Relaxed surfaces of Cs4ZnCdSn2 (P42/m)

Miller indices refer to the conventional cell with roughly a = 7.7 Å, c = 12.2 Å. A slab's termination, or an adsorbate's site, needn't be the most stable one. Unless it was free, the lattice is the bulk crystal's, which may come from another functional.

A (001) slab (2 Cd, 8 Cs, 4 Sn and 2 Zn atoms), relaxed in r2SCAN+rVV10:
16
Lattice="7.7097 0 0 0 7.7097 0 0 0 26.506" pbc="T T F"
Cs 2.408 1.928 8.231
Cs 5.302 5.782 8.231
Zn 0 0 10.19
Sn 5.876 1.825 10.167
Sn 1.834 5.884 10.167
Cd 0 3.855 10.328
Cs 2.422 1.618 12.299
Cs 5.288 6.091 12.299
Cs 6.091 2.422 14.207
Cs 1.618 5.288 14.207
Cd 3.855 0 16.178
Zn 0 0 16.316
Sn 1.825 1.834 16.339
Sn 5.884 5.876 16.339
Cs 5.782 2.408 18.275
Cs 1.928 5.302 18.275

A (100) slab (8 Cd, 32 Cs, 16 Sn and 8 Zn atoms), relaxed in r2SCAN+rVV10:
64
Lattice="12.1232 0 0 0 15.4193 0 0 0 31.7993" pbc="T T F"
Cd 0 0.333 8.413
Cs 3.862 9.374 9.438
Cs 8.261 9.374 9.438
Cs 3.869 1.63 9.479
Cs 8.254 1.63 9.479
Sn 6.062 13.628 10.119
Sn 6.062 5.982 10.157
Cs 2.085 5.54 10.329
Cs 10.038 5.54 10.329
Cs 2.06 13.041 10.305
Cs 10.063 13.041 10.305
Sn 0 9.412 10.376
Sn 0 2.091 10.567
Cd 6.062 3.902 11.941
Cd 6.062 11.588 11.936
Zn 6.062 0.037 11.953
Zn 6.062 7.83 11.978
Zn 0 0.056 12.181
Zn 0 7.697 12.256
Sn 6.062 1.877 13.787
Sn 6.062 9.626 13.845
Cs 2.05 10.157 13.797
Cs 10.073 10.157 13.797
Cs 2.088 2.483 13.855
Cs 10.035 2.483 13.855
Sn 0 13.537 13.862
Sn 0 5.799 14.015
Cs 4.051 6.113 14.42
Cs 8.072 6.113 14.42
Cs 4.048 13.769 14.409
Cs 8.076 13.769 14.409
Cd 0 0.004 15.837
Cd 0 7.706 15.962
Cs 4.051 1.597 17.379
Cs 8.072 1.597 17.379
Cs 4.048 9.36 17.39
Cs 8.076 9.36 17.39
Sn 0 1.91 17.785
Cs 2.088 5.226 17.945
Cs 10.035 5.226 17.945
Sn 0 9.592 17.937
Sn 6.062 5.833 18.012
Cs 2.05 12.972 18.002
Cs 10.073 12.972 18.002
Sn 6.062 13.503 17.955
Zn 0 0.013 19.543
Zn 0 7.654 19.618
Zn 6.062 7.673 19.846
Zn 6.062 15.299 19.821
Cd 6.062 3.808 19.859
Cd 6.062 11.541 19.864
Sn 0 5.619 21.233
Sn 0 13.717 21.423
Cs 2.085 2.169 21.47
Cs 10.038 2.169 21.47
Cs 2.06 10.088 21.494
Cs 10.063 10.088 21.494
Sn 6.062 1.727 21.642
Sn 6.062 9.501 21.68
Cs 3.869 6.08 22.32
Cs 8.254 6.08 22.32
Cs 3.862 13.755 22.361
Cs 8.261 13.755 22.361
Cd 0 7.376 23.387

A (103) slab (6 Cd, 24 Cs, 12 Sn and 6 Zn atoms), relaxed in r2SCAN+rVV10 with the first 26 atoms held:
48
Lattice="7.7097 0 0 0 26.1136 0 0 0 30.8222" pbc="T T F"
Zn 0 8.442 12.553
Cd 3.855 8.442 12.553
Cd 0 21.499 12.553
Cs 6.043 2.808 13.212
Cs 6.043 11.523 13.233
Cs 5.296 15.665 13.317
Cs 5.296 24.38 13.338
Sn 5.876 6.82 13.404
Sn 5.878 19.709 13.492
Zn 0 18.085 14.343
Sn 1.832 16.461 15.194
Sn 1.833 3.236 15.282
Cs 2.413 11.789 15.348
Cs 2.413 20.505 15.369
Cs 1.667 7.248 15.474
Cs 1.667 24.646 15.453
Zn 0 1.614 16.133
Cd 3.855 1.614 16.133
Cd 0 14.671 16.133
Cs 6.043 4.695 16.812
Cs 6.043 22.093 16.791
Cs 5.296 8.836 16.896
Cs 5.296 17.552 16.917
Sn 5.876 26.105 16.983
Sn 5.878 12.88 17.071
Zn 0 11.256 17.922
Cs 2.31 25.73 8.182
Cs 6.276 7.201 9.498
Cd 7.371 2.53 9.599
Cs 5.277 22.136 9.802
Sn 5.929 0.12 9.884
Zn 0.034 24.658 10.793
Sn 1.953 23.152 11.625
Sn 1.814 10.053 11.744
Cs 2.406 18.831 11.653
Cs 1.973 5.284 11.898
Cs 2.352 1.019 11.962
Sn 1.66 9.553 18.772
Cs 2.536 13.705 18.839
Cs 1.356 17.824 18.968
Sn 1.72 22.593 18.955
Cs 1.812 0.479 19.06
Cd 3.772 20.852 19.538
Zn 7.545 20.979 19.733
Cs 5.62 24.042 20.32
Cs 5.384 10.525 20.519
Sn 5.763 19.367 20.666
Cs 1.825 20.486 22.624

A (103) slab (6 Cd, 24 Cs, 12 Sn and 6 Zn atoms), relaxed in r2SCAN+rVV10 with the first 26 atoms held:
48
Lattice="7.7097 0 0 0 26.1136 0 0 0 30.8222" pbc="T T F"
Zn 0 8.442 12.553
Cd 3.855 8.442 12.553
Cd 0 21.499 12.553
Cs 6.043 2.808 13.212
Cs 6.043 11.523 13.233
Cs 5.296 15.665 13.317
Cs 5.296 24.38 13.338
Sn 5.876 6.82 13.404
Sn 5.878 19.709 13.492
Zn 0 18.085 14.343
Sn 1.832 16.461 15.194
Sn 1.833 3.236 15.282
Cs 2.413 11.789 15.348
Cs 2.413 20.505 15.369
Cs 1.667 7.248 15.474
Cs 1.667 24.646 15.453
Zn 0 1.614 16.133
Cd 3.855 1.614 16.133
Cd 0 14.671 16.133
Cs 6.043 4.695 16.812
Cs 6.043 22.093 16.791
Cs 5.296 8.836 16.896
Cs 5.296 17.552 16.917
Sn 5.876 26.105 16.983
Sn 5.878 12.88 17.071
Zn 0 11.256 17.922
Cs 2.313 25.743 8.185
Cs 6.266 7.298 9.495
Cd 7.399 2.515 9.594
Cs 5.273 22.138 9.801
Sn 5.933 0.11 9.878
Zn 0.035 24.652 10.79
Sn 1.956 23.151 11.63
Sn 1.812 10.049 11.723
Cs 2.406 18.823 11.656
Cs 1.964 5.297 11.887
Cs 2.359 1.02 11.959
Sn 1.695 9.59 18.788
Cs 2.535 13.698 18.857
Sn 1.724 22.593 18.948
Cs 1.349 17.817 18.961
Cs 1.813 0.482 19.06
Cd 3.775 20.851 19.542
Zn 7.547 20.985 19.738
Cs 5.618 24.044 20.318
Cs 5.407 10.547 20.533
Sn 5.768 19.371 20.678
Cs 1.826 20.464 22.625

A (101) slab (4 Cd, 16 Cs, 8 Sn and 4 Zn atoms), relaxed in r2SCAN+rVV10 with the first 16 atoms held:
32
Lattice="7.7097 0 0 0 14.367 0 0 0 31.7626" pbc="T T F"
Cs 6.043 14.217 12.994
Cs 5.296 6.913 13.184
Cd 0 4.024 13.94
Zn 0 11.208 13.94
Cd 3.855 11.208 13.94
Cs 2.413 1.135 14.696
Cs 1.667 8.198 14.886
Sn 5.876 10.225 15.486
Sn 5.878 2.939 15.646
Cs 2.413 4.565 16.877
Cs 1.667 11.627 17.067
Zn 0 1.955 17.193
Cs 6.043 6.651 17.319
Cs 5.296 13.713 17.509
Sn 1.832 0.972 18.74
Sn 1.833 8.053 18.9
Cs 2.25 5.383 8.16
Sn 5.912 6.963 9.256
Cs 2.275 8.763 10.399
Cs 6.111 10.626 10.646
Zn 7.675 6.007 10.811
Cs 5.126 3.441 11.14
Sn 1.877 5.121 12.306
Sn 1.827 12.201 12.387
Cs 5.67 10.007 19.498
Cs 5.494 2.607 19.945
Cd 0.351 13.456 20.25
Zn 0.021 6.903 20.342
Cd 3.797 6.917 20.453
Cs 1.703 3.985 21.774
Sn 5.915 5.997 21.91
Cs 1.249 9.498 22.535
